Relaxed structures: Pm-3m BaNbO3(111) on Pnma Ni3B(010)

3 cells of BaNbO3(111) on 4 of Ni3B(010), with [2-1-1] along [102]; the film is strained by +2.7% and −0.2% in the plane and −0.9% along its normal. The learned potential PET-MAD placed the film on the substrate, for up to three pairs of terminations. DFT then relaxed up to 6 Å on each side of the interface, with the rest of the substrate held and the rest of the film rigid, and the same atoms of each slab alone.

The interface (32 B, 15 Ba, 15 Nb, 96 Ni and 45 O atoms), relaxed in r2SCAN+rVV10:
203
Lattice="8.6554 5.1392 0 -8.6554 5.1392 0 0 0 38.4" pbc="T T F"
Ni 0.685 1.649 7.263
Ni -2.857 4.216 7.263
Ni 1.47 4.216 7.263
Ni 5.798 4.216 7.263
Ni -3.643 6.788 7.263
Ni 0.685 6.788 7.263
Ni 5.013 6.788 7.263
Ni 1.47 9.356 7.263
Ni -1.563 2.423 8.347
Ni 2.764 2.423 8.347
Ni -4.934 4.995 8.347
Ni -0.606 4.995 8.347
Ni 3.721 4.995 8.347
Ni 8.049 4.995 8.347
Ni -1.563 7.562 8.347
Ni 2.764 7.562 8.347
B -4.055 3.183 8.421
B 0.273 3.183 8.421
B 4.601 3.183 8.421
B -6.772 5.75 8.42
B -2.444 5.75 8.42
B 1.883 5.75 8.42
B 6.211 5.75 8.42
B 0.273 8.322 8.421
Ni 0.659 1.638 9.649
Ni -2.827 4.205 9.649
Ni 1.5 4.205 9.649
Ni 5.828 4.205 9.649
Ni -3.668 6.777 9.649
Ni 0.659 6.777 9.649
Ni 4.987 6.777 9.649
Ni 1.5 9.344 9.649
Ni -1.5 0.93 10.414
Ni -4.996 3.501 10.415
Ni -0.668 3.501 10.415
Ni 3.66 3.501 10.415
Ni -5.828 6.069 10.414
Ni -1.5 6.069 10.414
Ni 2.828 6.069 10.414
Ni -0.668 8.64 10.415
B -0.263 1.967 11.643
B -6.232 4.537 11.645
B -1.904 4.537 11.645
B 2.424 4.537 11.645
B 6.751 4.537 11.645
B -4.591 7.106 11.643
B -0.263 7.106 11.643
B 4.064 7.106 11.643
Ni -2.727 2.713 11.657
Ni 1.6 2.713 11.657
Ni -8.094 5.284 11.657
Ni -3.766 5.284 11.657
Ni 0.562 5.284 11.657
Ni 4.889 5.284 11.657
Ni -2.727 7.853 11.657
Ni 1.6 7.853 11.657
Ni -1.494 0.927 12.871
Ni -4.997 3.496 12.871
Ni -0.669 3.496 12.871
Ni 3.658 3.496 12.871
Ni -5.822 6.066 12.871
Ni -1.495 6.066 12.871
Ni 2.833 6.066 12.871
Ni -0.669 8.635 12.871
Ni 0.669 1.643 13.679
Ni -2.833 4.213 13.679
Ni 1.495 4.213 13.679
Ni 5.822 4.213 13.679
Ni -3.658 6.782 13.679
Ni 0.669 6.782 13.679
Ni 4.997 6.782 13.679
Ni 1.494 9.352 13.679
Ni -1.613 2.446 14.91
Ni 2.742 2.412 14.911
B -4.062 3.172 14.903
B 0.263 3.167 14.915
B 4.602 3.163 14.924
Ni -4.908 4.993 14.931
Ni -0.542 4.996 14.915
Ni 3.753 4.977 14.91
Ni 8.105 5.007 14.889
B -6.767 5.739 14.918
B 1.89 5.737 14.913
B 6.221 5.737 14.914
B -2.417 5.757 14.89
Ni -1.612 7.594 14.899
Ni 2.736 7.572 14.918
B 0.261 8.331 14.894
Ni -2.859 4.24 16.125
Ni 1.534 4.171 16.123
Ni 0.686 6.833 16.113
Ni 4.957 6.762 16.114
Ni 0.675 1.652 16.155
Ni 5.798 4.21 16.168
Ni -3.667 6.773 16.152
Ni 1.5 9.372 16.164
Ni -1.488 0.91 16.859
Ni 2.839 6.046 16.937
Ni -1.502 6.085 16.867
Ni -0.667 8.645 16.94
Ni -5.013 3.478 17.034
Ni -0.667 3.494 16.986
Ni 3.658 3.455 16.992
Ni -5.83 6.101 16.989
Ni -2.821 2.731 18.037
Ni 0.614 5.298 18.041
B -0.241 1.945 18.131
B -1.985 4.518 18.07
B 6.768 4.484 18.126
B -6.235 4.6 18.136
B -0.237 7.108 18.08
B 2.424 4.447 18.184
Ni -3.805 5.234 18.227
Ni 4.874 5.265 18.248
B -4.613 7.077 18.238
Ni 1.614 7.848 18.231
Ni 1.549 2.663 18.284
Ni -8.09 5.261 18.256
B 3.992 7.138 18.277
Ni -2.788 7.794 18.297
Ni -1.601 0.98 19.188
Ni -1.359 5.947 19.212
Ni 2.714 5.977 19.368
Ni -0.672 8.543 19.401
Ni -1.001 3.371 19.496
Ni 3.611 3.469 19.475
Ni -5.752 6.023 19.524
Nb -5.657 3.53 20.148
Ni 4.986 6.918 20.06
Nb 0.846 4.584 20.342
Nb 5.882 4.283 20.416
Ba 0.301 0.855 21.514
O -4.112 3.223 21.522
Ba -2.791 5.824 21.497
O -5.614 6.082 21.528
O -1.167 8.502 21.509
O -1.268 3.263 21.556
O 4.525 3.358 21.644
O 1.726 8.455 21.648
O 0.319 5.941 21.716
O 1.663 3.444 21.784
O 5.922 5.887 21.752
Ba 3.153 5.882 22.091
Nb -2.594 2.525 22.738
Nb 0.195 7.668 22.728
Nb 3.111 2.46 22.751
Ba -5.551 4.22 23.906
O -2.645 4.239 23.91
Ba 0.205 4.223 23.947
O -4.105 6.746 23.932
O -1.251 6.813 23.921
O 0.215 9.384 23.928
O 1.682 1.621 23.971
O -1.19 1.67 23.953
Ba 6.022 4.198 23.984
O 1.627 6.835 24.047
O 3.141 4.165 24.07
O 4.597 6.846 24.066
Nb 0.234 0.791 25.131
Nb -2.655 5.934 25.123
Nb 3.112 5.946 25.203
Ba -2.656 2.505 26.281
O 0.229 2.505 26.281
Ba 3.114 2.505 26.281
O -6.984 5.075 26.281
O -4.099 5.075 26.281
O -1.214 5.075 26.281
O 1.671 5.075 26.281
O 4.556 5.075 26.281
O 7.441 5.075 26.281
O -2.657 7.645 26.281
Ba 0.229 7.645 26.281
O 3.114 7.645 26.281
Nb -5.539 4.219 27.532
Nb 0.231 4.219 27.532
Nb 6.001 4.219 27.532
O -1.155 3.308 28.545
O 4.615 3.308 28.545
O -4.069 3.447 28.529
O 1.701 3.447 28.529
O 1.73 8.447 28.545
O -1.184 8.587 28.529
O -5.612 5.855 28.566
O 0.159 5.855 28.566
O 5.929 5.855 28.566
Ba 0.227 0.805 28.834
Ba -2.658 5.944 28.834
Ba 3.112 5.944 28.834
Nb -2.647 2.543 30.034
Nb 3.123 2.543 30.034
Nb 0.238 7.682 30.034
O 1.574 1.956 30.825
O -1.311 7.095 30.825
O 4.46 7.095 30.825
O -1.386 1.492 30.854
O -2.422 4.17 30.855
O 3.348 4.17 30.855
O -4.271 6.631 30.854
O 1.499 6.631 30.854
O 0.463 9.31 30.855
Ba -5.502 4.28 31.17
Ba 0.269 4.28 31.17
Ba 6.039 4.28 31.17

The strained slab of Pm-3m BaNbO3(111) alone (15 Ba, 15 Nb and 45 O atoms), relaxed in r2SCAN+rVV10:
75
Lattice="8.6554 5.1392 0 -8.6554 5.1392 0 0 0 24" pbc="T T F"
Nb -5.534 4.279 6.814
Nb 0.236 4.279 6.814
Nb 6.006 4.279 6.814
O -4.065 3.381 7.532
O -1.234 3.382 7.531
O 1.705 3.381 7.532
O 4.536 3.382 7.531
O -5.533 6.028 7.492
O 0.237 6.029 7.491
O 6.008 6.029 7.492
O -1.18 8.52 7.532
O 1.651 8.521 7.531
Ba 0.236 0.848 7.751
Ba -2.649 5.988 7.751
Ba 3.122 5.988 7.751
Nb -2.649 2.534 8.784
Nb 3.122 2.534 8.784
Nb 0.236 7.673 8.784
O -1.201 1.655 9.926
O 1.675 1.655 9.927
O -2.649 4.245 9.928
O 3.122 4.245 9.928
O -4.087 6.794 9.926
O -1.21 6.794 9.927
O 1.684 6.794 9.926
O 4.56 6.794 9.927
O 0.236 9.385 9.928
Ba -5.534 4.213 10.107
Ba 0.236 4.213 10.108
Ba 6.007 4.213 10.107
Nb 0.236 0.799 11.131
Nb -2.649 5.938 11.131
Nb 3.121 5.938 11.131
Ba -2.649 2.507 12.295
O 0.236 2.507 12.295
Ba 3.121 2.507 12.295
O -6.977 5.077 12.295
O -4.091 5.077 12.295
O -1.206 5.077 12.295
O 1.679 5.077 12.295
O 4.564 5.077 12.295
O 7.449 5.077 12.295
O -2.649 7.646 12.295
Ba 0.236 7.646 12.295
O 3.121 7.646 12.295
Nb -5.531 4.22 13.546
Nb 0.239 4.22 13.546
Nb 6.009 4.22 13.546
O -4.061 3.449 14.543
O 1.709 3.449 14.543
O -1.176 8.588 14.543
O -1.147 3.309 14.56
O 4.623 3.309 14.56
O -5.604 5.857 14.581
O 0.166 5.857 14.581
O 5.936 5.857 14.581
O 1.738 8.449 14.56
Ba 0.234 0.807 14.848
Ba -2.651 5.946 14.848
Ba 3.12 5.946 14.848
Nb -2.64 2.544 16.048
Nb 3.131 2.544 16.048
Nb 0.246 7.684 16.048
O 1.582 1.958 16.839
O -1.303 7.097 16.839
O 4.467 7.097 16.839
O -1.378 1.494 16.868
O -2.415 4.172 16.869
O 3.355 4.172 16.869
O -4.263 6.633 16.868
O 1.507 6.633 16.868
O 0.47 9.311 16.869
Ba -5.494 4.281 17.184
Ba 0.276 4.281 17.184
Ba 6.046 4.281 17.184

The interface (32 B, 15 Ba, 15 Nb, 96 Ni and 45 O atoms), relaxed in r2SCAN+rVV10:
203
Lattice="8.6554 5.1392 0 -8.6554 5.1392 0 0 0 38.4" pbc="T T F"
Ni -1.607 2.408 7.285
Ni 2.721 2.408 7.285
Ni -4.889 4.976 7.283
Ni -0.561 4.976 7.283
Ni 3.766 4.976 7.283
Ni 8.094 4.976 7.283
Ni -1.607 7.547 7.285
Ni 2.721 7.547 7.285
B -4.162 3.189 7.429
B 0.165 3.189 7.429
B 4.493 3.189 7.429
B -6.66 5.758 7.431
B -2.333 5.758 7.431
B 1.995 5.758 7.431
B 6.323 5.758 7.431
B 0.165 8.328 7.429
Ni 0.641 1.612 8.38
Ni -2.811 4.181 8.38
Ni 1.517 4.181 8.38
Ni 5.845 4.181 8.38
Ni -3.686 6.751 8.38
Ni 0.641 6.751 8.38
Ni 4.969 6.751 8.38
Ni 1.517 9.32 8.38
Ni -1.511 0.917 9.318
Ni -4.986 3.49 9.318
Ni -0.658 3.49 9.318
Ni 3.67 3.49 9.318
Ni -5.839 6.056 9.318
Ni -1.511 6.056 9.318
Ni 2.816 6.056 9.318
Ni -0.658 8.63 9.318
B -0.256 1.964 10.53
Ni -2.738 2.716 10.5
Ni 1.59 2.716 10.5
B -6.241 4.532 10.535
B -1.913 4.532 10.535
B 2.414 4.532 10.535
B 6.742 4.532 10.535
Ni -8.084 5.287 10.501
Ni -3.756 5.287 10.501
Ni 0.572 5.287 10.501
Ni 4.899 5.287 10.501
B -4.584 7.103 10.53
B -0.256 7.103 10.53
B 4.072 7.103 10.53
Ni -2.738 7.855 10.5
Ni 1.59 7.855 10.5
Ni -1.494 0.927 11.744
Ni -4.997 3.496 11.744
Ni -0.669 3.496 11.744
Ni 3.658 3.496 11.744
Ni -5.822 6.066 11.744
Ni -1.495 6.066 11.744
Ni 2.833 6.066 11.744
Ni -0.669 8.635 11.744
Ni 0.669 1.643 12.552
Ni -2.833 4.213 12.552
Ni 1.495 4.213 12.552
Ni 5.822 4.213 12.552
Ni -3.658 6.782 12.552
Ni 0.669 6.782 12.552
Ni 4.997 6.782 12.552
Ni 1.494 9.352 12.552
Ni -1.599 2.431 13.783
Ni 2.729 2.431 13.783
B -4.061 3.174 13.783
B 0.266 3.174 13.783
B 4.594 3.174 13.783
Ni -4.893 5.001 13.783
Ni -0.565 5.001 13.783
Ni 3.763 5.001 13.783
Ni 8.091 5.001 13.783
B -6.758 5.744 13.783
B -2.43 5.744 13.783
B 1.898 5.744 13.783
B 6.225 5.744 13.783
Ni -1.599 7.57 13.783
Ni 2.729 7.57 13.783
B 0.266 8.313 13.783
Ni 0.666 1.635 15.033
Ni -2.808 4.22 15.009
Ni 1.508 4.209 15.002
Ni 5.819 4.224 15.022
Ni -3.667 6.806 15.017
Ni 0.646 6.786 14.982
Ni 5.042 6.77 15.028
Ni 1.46 9.384 15.027
Ni -4.992 3.482 15.747
Ni -0.624 3.496 15.823
Ni 3.656 3.507 15.84
Ni 2.848 6.05 15.801
Ni -5.844 6.077 15.815
Ni -1.507 6.114 15.795
Ni -1.427 0.871 15.908
Ni -0.698 8.669 15.878
B 4.171 7.081 16.95
Ni 1.564 7.827 16.912
Ni -2.6 2.668 17.017
B -6.183 4.512 17.009
B -1.929 4.542 16.968
Ni -3.819 5.29 16.981
Ni 0.566 5.301 16.99
Ni 1.623 2.743 17.051
B 2.451 4.575 17.113
Ni 4.886 5.236 17.086
B -4.677 7.099 17.07
B -0.304 7.147 17.079
Ni -2.774 7.923 17.11
B -0.289 2.03 17.173
B 6.778 4.577 17.237
Ni -8.025 5.301 17.247
Ni -4.924 3.429 18.151
Ni -1.548 6.066 18.219
Ni -0.699 3.67 18.346
Ni -5.863 5.95 18.347
Ni 2.849 6.234 18.263
Ni 3.638 3.465 18.352
Ni -0.698 8.648 18.436
Ni -1.308 0.911 18.498
Ni -2.943 4.19 18.908
Ni 0.599 6.652 18.948
Ni 5.111 6.776 18.948
Ni 1.569 4.386 19.02
Ni -3.654 6.696 18.952
Ni 1.657 8.825 18.976
Ni 0.796 2.033 19.108
Ni 5.721 4.302 19.186
Nb -8.018 5.188 20.279
Nb 3.712 5.361 20.378
Nb -1.89 5.443 20.55
Ba -5.01 7.008 21.497
Ba -2.029 1.96 21.552
O 0.834 1.956 21.649
O 5.187 4.434 21.561
O -6.393 4.478 21.691
O -3.439 4.516 21.709
O -0.585 4.498 21.715
O 2.3 4.497 21.705
O 3.734 7.04 21.686
O -2.041 7.065 21.715
Ba 0.893 7.084 21.708
O -0.611 9.645 21.714
Nb 0.874 3.595 22.711
Nb -4.921 3.656 22.667
Nb -2.082 8.781 22.727
Ba -7.812 5.346 23.927
Ba 3.727 5.358 23.946
O 6.579 5.369 23.95
O -3.485 2.782 23.961
O -0.602 2.761 23.968
O 2.29 2.762 23.962
Ba -2.049 5.335 23.989
O 0.845 5.348 23.989
O -4.926 5.364 23.956
O -3.505 7.927 23.951
O -0.605 7.92 23.98
O 2.289 7.915 23.977
Nb -2.047 1.919 25.11
Nb -4.931 7.055 25.111
Nb 0.841 7.065 25.123
O -0.602 1.063 26.263
Ba -4.93 3.633 26.263
O -2.045 3.633 26.263
Ba 0.841 3.633 26.263
O 3.726 3.633 26.263
O -6.372 6.202 26.263
O -3.487 6.202 26.263
O -0.602 6.202 26.263
O 2.283 6.202 26.263
O 5.168 6.202 26.263
Ba -2.045 8.772 26.263
O 0.841 8.772 26.263
Nb -7.812 5.346 27.514
Nb -2.042 5.346 27.514
Nb 3.728 5.346 27.514
O 0.771 1.843 28.549
O -3.428 4.435 28.528
O 2.342 4.435 28.528
O -6.342 4.575 28.511
O -0.572 4.575 28.511
O 5.199 4.575 28.511
O -2.115 6.983 28.549
O 3.656 6.983 28.549
O -0.543 9.574 28.528
Ba -2.046 1.932 28.817
Ba -4.931 7.072 28.817
Ba 0.839 7.072 28.817
Nb -4.92 3.67 30.016
Nb 0.85 3.67 30.016
Nb -2.035 8.809 30.016
O -3.659 2.62 30.837
O 2.111 2.62 30.837
O -0.699 3.083 30.807
O 5.072 3.083 30.807
O -4.696 5.298 30.838
O 1.075 5.298 30.838
O 6.845 5.298 30.838
O -0.774 7.759 30.837
O 2.187 8.223 30.807
Ba -7.775 5.407 31.153
Ba -2.005 5.407 31.153
Ba 3.766 5.407 31.153

The interface (32 B, 15 Ba, 15 Nb, 96 Ni and 45 O atoms), relaxed in r2SCAN+rVV10:
203
Lattice="8.6554 5.1392 0 -8.6554 5.1392 0 0 0 38.4" pbc="T T F"
Ni -1.444 0.912 7.204
Ni -5.048 3.484 7.204
Ni -0.72 3.484 7.204
Ni 3.607 3.484 7.204
Ni -5.771 6.051 7.204
Ni -1.444 6.051 7.204
Ni 2.884 6.051 7.204
Ni -0.72 8.623 7.204
Ni 0.711 1.646 7.783
Ni -2.874 4.216 7.785
Ni 1.454 4.216 7.785
Ni 5.782 4.216 7.785
Ni -3.617 6.785 7.783
Ni 0.711 6.785 7.783
Ni 5.039 6.785 7.783
Ni 1.454 9.355 7.785
B -4.053 3.156 9.036
B 0.274 3.156 9.036
B 4.602 3.156 9.036
B -6.768 5.727 9.037
B -2.44 5.727 9.037
B 1.888 5.727 9.037
B 6.215 5.727 9.037
B 0.274 8.296 9.036
Ni -1.621 2.427 9.091
Ni 2.706 2.427 9.091
Ni -4.869 4.996 9.09
Ni -0.541 4.996 9.09
Ni 3.786 4.996 9.09
Ni 8.114 4.996 9.09
Ni -1.621 7.566 9.091
Ni 2.706 7.566 9.091
Ni 0.661 1.637 10.289
Ni -2.826 4.207 10.289
Ni 1.501 4.207 10.289
Ni 5.829 4.207 10.289
Ni -3.667 6.777 10.289
Ni 0.661 6.777 10.289
Ni 4.989 6.777 10.289
Ni 1.501 9.346 10.289
Ni -1.501 0.929 11.09
Ni -4.991 3.499 11.09
Ni -0.664 3.499 11.09
Ni 3.664 3.499 11.09
Ni -5.829 6.068 11.09
Ni -1.501 6.068 11.09
Ni 2.826 6.068 11.09
Ni -0.663 8.638 11.09
B -0.266 1.965 12.313
Ni -2.729 2.708 12.313
Ni 1.599 2.708 12.313
B -6.225 4.535 12.313
B -1.898 4.535 12.313
B 2.43 4.535 12.313
B 6.758 4.535 12.313
Ni -8.091 5.278 12.313
Ni -3.763 5.278 12.313
Ni 0.565 5.278 12.313
Ni 4.893 5.278 12.313
B -4.594 7.104 12.313
B -0.266 7.104 12.313
B 4.061 7.104 12.313
Ni -2.729 7.847 12.313
Ni 1.599 7.847 12.313
Ni -1.494 0.927 13.544
Ni -4.997 3.496 13.544
Ni -0.669 3.496 13.544
Ni 3.658 3.496 13.544
Ni -5.822 6.066 13.544
Ni -1.495 6.066 13.544
Ni 2.833 6.066 13.544
Ni -0.669 8.635 13.544
Ni 0.662 1.647 14.342
Ni 1.498 4.212 14.329
Ni -3.656 6.771 14.333
Ni 0.68 6.809 14.336
Ni 4.997 6.769 14.349
Ni -2.836 4.208 14.35
Ni 5.809 4.216 14.355
Ni 1.5 9.356 14.352
B -2.38 5.75 15.534
B 0.264 8.364 15.549
Ni -1.604 2.422 15.623
Ni 2.72 2.404 15.577
B -4.067 3.163 15.559
B 0.268 3.177 15.56
B 4.568 3.166 15.555
Ni -4.926 4.984 15.624
Ni -0.517 5.024 15.568
Ni 3.726 4.999 15.64
Ni 8.091 5.035 15.597
B 6.219 5.73 15.586
B -6.782 5.751 15.564
B 1.871 5.769 15.555
Ni -1.595 7.612 15.604
Ni 2.736 7.578 15.644
Ni 0.646 1.663 16.813
Ni -2.863 4.221 16.788
Ni 1.548 4.226 16.754
Ni 5.785 4.205 16.82
Ni -7.115 4.262 16.829
Ni -3.667 6.759 16.75
Ni 4.974 6.776 16.802
Ni 0.633 6.878 16.776
Ni -0.636 3.567 17.612
Ni -1.503 6.047 17.576
Ni 3.592 3.35 17.66
Ni 7.132 6.037 17.721
Ni -5.826 6.107 17.741
Ni -0.634 8.824 17.683
Ni -4.973 3.428 17.794
Ni 2.781 6.149 17.797
B -4.284 7.019 18.623
B -0.34 7.195 18.643
B 2.369 4.485 18.674
B 6.535 4.516 18.732
B -1.941 4.601 18.665
Ni 0.556 5.301 18.704
B 4.375 6.95 18.714
B -0.409 2.043 18.785
Ni -2.555 2.794 18.817
B -6.25 4.512 18.783
Ni -2.49 7.758 18.819
Ni 1.47 7.918 18.831
Ni 1.48 2.732 18.876
Ni 4.607 5.019 18.905
Ni -8.004 5.469 18.944
Ni -3.804 5.201 18.95
Nb -5.827 6.388 20.433
Nb 6.062 6.173 20.499
Nb 0.179 6.319 20.776
Ba 3.178 8.038 21.488
Ba 0.123 2.926 21.703
O 3.054 2.867 21.728
O -4.17 5.428 21.743
O 7.433 5.424 21.744
Ba -2.79 7.97 21.712
O -2.678 2.851 21.815
O -7.012 5.457 21.757
O -1.269 5.472 21.758
O 1.633 5.52 21.756
O 4.57 5.45 21.765
O 0.188 8.022 21.768
Nb -2.773 4.556 22.784
Nb 3.109 4.591 22.803
Nb 0.201 9.727 22.833
O 0.185 1.19 24.042
O -4.159 3.726 24.039
O 1.624 3.739 24.029
O 4.522 3.723 24.038
Ba -5.588 6.301 24.022
O -2.712 6.311 24.04
O 3.078 6.308 24.036
Ba 5.957 6.306 24.044
O -1.256 8.868 24.046
O 1.642 8.864 24.04
O -1.26 3.751 24.059
Ba 0.182 6.295 24.115
Nb 0.187 2.877 25.191
Nb -2.704 8.015 25.197
Nb 3.068 8.007 25.183
O -1.257 2.016 26.348
O 1.628 2.016 26.348
O -5.584 4.585 26.348
Ba -2.699 4.585 26.348
O 0.186 4.585 26.348
Ba 3.071 4.585 26.348
O 5.956 4.585 26.348
O -4.142 7.155 26.348
O -1.257 7.155 26.348
O 1.628 7.155 26.348
O 4.514 7.155 26.348
Ba 0.186 9.725 26.348
Nb -5.582 6.299 27.599
Nb 0.188 6.299 27.599
Nb 5.959 6.299 27.599
O -2.769 2.796 28.634
O 3.001 2.796 28.634
O -6.968 5.388 28.613
O -1.198 5.388 28.613
O 4.573 5.388 28.613
O -4.112 5.527 28.596
O 1.659 5.527 28.596
O 7.429 5.527 28.596
O 0.116 7.935 28.634
Ba 0.184 2.885 28.902
Ba -2.701 8.024 28.902
Ba 3.069 8.024 28.902
Nb -2.69 4.623 30.101
Nb 3.08 4.623 30.101
Nb 0.195 9.762 30.101
O 0.42 1.111 30.922
O -1.429 3.572 30.922
O 4.342 3.572 30.922
O -4.239 4.036 30.892
O 1.532 4.036 30.892
O -2.465 6.25 30.922
O 3.305 6.25 30.922
O 1.456 8.711 30.922
O -1.353 9.175 30.892
Ba -5.544 6.36 31.238
Ba 0.226 6.36 31.238
Ba 5.996 6.36 31.238
